Relaxed structures: Fm-3m Cu(111) on C2/c SnNb2O6(001)

8 cells of Cu(111) on 1 of SnNb2O6(001), with [10-1] along [010]; the film is strained by −2.3% and −3.4% in the plane and +1.8% along its normal. The learned potential PET-MAD placed the film on the substrate, for up to three pairs of terminations. DFT then relaxed up to 6 Å on each side of the interface, with the rest of the substrate held and the rest of the film rigid, and the same atoms of each slab alone.

The interface (Cu48Nb14O42Sn7), relaxed in r2SCAN+rVV10:
111
Lattice="4.8764 0 0 -2.4382 8.5403 0 0 0 44.8" pbc="T T F"
O 0.648 2.145 6.947
O -0.131 6.456 7.021
O 2.381 4.908 7.385
Sn 4.084 0.701 7.878
Nb 1.283 3.506 7.978
Nb -1.151 6.063 8.34
O -0.266 4.173 8.801
O -1.987 7.752 8.775
O 2.352 2.575 9.132
O -0.299 1.609 9.871
O 0.162 6.475 9.882
O 2.635 5.002 10.3
Nb 3.7 3.211 10.534
Sn 1.138 0.257 10.799
Nb 1.243 5.94 11.272
O 0.291 4.008 11.48
O 2.051 7.573 11.706
O 2.655 2.645 11.914
O -0.203 6.342 12.658
O 0.387 1.471 12.791
O 2.131 5.026 13.107
Nb 1.17 3.12 13.253
Sn 3.736 0.219 13.666
Nb -1.268 5.859 14.078
O -0.307 3.953 14.225
O -2.051 7.508 14.54
O 2.236 2.637 14.674
O 0.203 6.293 15.432
O -0.387 1.422 15.566
O 2.745 4.977 15.882
Nb 3.706 3.071 16.028
Sn 1.141 0.171 16.441
Nb 1.268 5.81 16.853
O 0.307 3.904 17
O 2.051 7.459 17.315
O 2.641 2.588 17.449
O -0.203 6.244 18.207
O 0.387 1.374 18.341
O 2.131 4.928 18.656
Nb 1.17 3.023 18.803
Sn 3.736 0.122 19.215
Nb -1.268 5.761 19.628
O -0.307 3.856 19.774
O -2.051 7.41 20.09
O 2.235 2.54 20.224
O 0.179 6.208 21.002
O -0.376 1.328 21.113
O 2.737 4.877 21.422
Nb 3.704 2.968 21.583
Sn 1.135 0.076 21.993
Nb 1.26 5.692 22.392
O 0.279 3.835 22.553
O 2.068 7.355 22.836
O 2.641 2.458 22.996
O 0.369 1.228 23.934
O -0.011 6.24 23.907
O 2.191 4.772 24.16
Nb 1.198 2.855 24.385
Sn 1.277 8.433 24.715
Nb -1.254 5.54 25.095
O -0.178 3.847 25.3
O 2.802 7.212 25.516
O 2.186 2.438 25.867
Cu 3.673 1.546 27.516
Cu 1.226 1.572 27.52
Cu -0.033 3.742 27.465
Cu 2.434 3.739 27.538
Cu 0.045 7.96 27.544
Cu 2.483 7.964 27.478
Cu 1.221 5.853 27.582
Cu -1.192 5.842 27.699
Cu 1.237 0.159 29.572
Cu 3.686 0.158 29.582
Cu 0.016 2.306 29.55
Cu 2.456 2.285 29.61
Cu 1.226 4.422 29.603
Cu -1.213 4.4 29.652
Cu 0.022 6.575 29.678
Cu 2.449 6.577 29.666
Cu 0.031 0.872 31.675
Cu 2.468 0.861 31.684
Cu 1.246 2.996 31.696
Cu 3.689 2.988 31.714
Cu 0.028 5.132 31.71
Cu 2.461 5.132 31.714
Cu -1.192 7.281 31.723
Cu 1.25 7.282 31.728
Cu 1.272 1.588 33.797
Cu 3.71 1.588 33.797
Cu 0.053 3.723 33.797
Cu 2.491 3.723 33.797
Cu -1.167 5.859 33.797
Cu 1.272 5.859 33.797
Cu 0.053 7.994 33.797
Cu 2.491 7.994 33.797
Cu 1.268 0.18 35.86
Cu 3.706 0.18 35.86
Cu 0.048 2.315 35.86
Cu 2.487 2.315 35.86
Cu -1.171 4.45 35.86
Cu 1.268 4.45 35.86
Cu 0.048 6.585 35.86
Cu 2.487 6.585 35.86
Cu 0.049 0.899 37.929
Cu 2.487 0.899 37.929
Cu 1.268 3.034 37.929
Cu 3.706 3.034 37.929
Cu 0.049 5.17 37.929
Cu 2.487 5.17 37.929
Cu -1.17 7.305 37.929
Cu 1.268 7.305 37.929

The strained slab of Fm-3m Cu(111) alone (Cu48), relaxed in r2SCAN+rVV10:
48
Lattice="4.8764 0 0 -2.4382 8.5403 0 0 0 24" pbc="T T F"
Cu 1.207 1.603 6.795
Cu 3.645 1.603 6.795
Cu -0.012 3.738 6.794
Cu 2.426 3.738 6.795
Cu -1.231 5.873 6.795
Cu 1.207 5.873 6.795
Cu -0.012 8.008 6.795
Cu 2.426 8.008 6.795
Cu 1.209 0.182 8.864
Cu 3.647 0.182 8.864
Cu -0.01 2.317 8.863
Cu 2.428 2.317 8.864
Cu -1.229 4.452 8.864
Cu 1.209 4.453 8.863
Cu -0.01 6.588 8.864
Cu 2.428 6.588 8.864
Cu -0.003 0.892 10.948
Cu 2.435 0.892 10.948
Cu 1.216 3.027 10.948
Cu 3.654 3.027 10.948
Cu -0.003 5.162 10.948
Cu 2.435 5.162 10.948
Cu -1.222 7.297 10.948
Cu 1.216 7.297 10.948
Cu 1.23 1.621 13.034
Cu 3.669 1.621 13.034
Cu 0.011 3.756 13.034
Cu 2.45 3.756 13.034
Cu -1.208 5.891 13.034
Cu 1.23 5.891 13.034
Cu 0.011 8.026 13.034
Cu 2.45 8.026 13.034
Cu 1.226 0.212 15.098
Cu 3.665 0.212 15.098
Cu 0.007 2.347 15.098
Cu 2.446 2.347 15.098
Cu -1.212 4.482 15.098
Cu 1.226 4.482 15.098
Cu 0.007 6.618 15.098
Cu 2.446 6.618 15.098
Cu 0.008 0.932 17.166
Cu 2.446 0.932 17.166
Cu 1.227 3.067 17.166
Cu 3.665 3.067 17.166
Cu 0.008 5.202 17.166
Cu 2.446 5.202 17.166
Cu -1.211 7.337 17.166
Cu 1.227 7.337 17.166
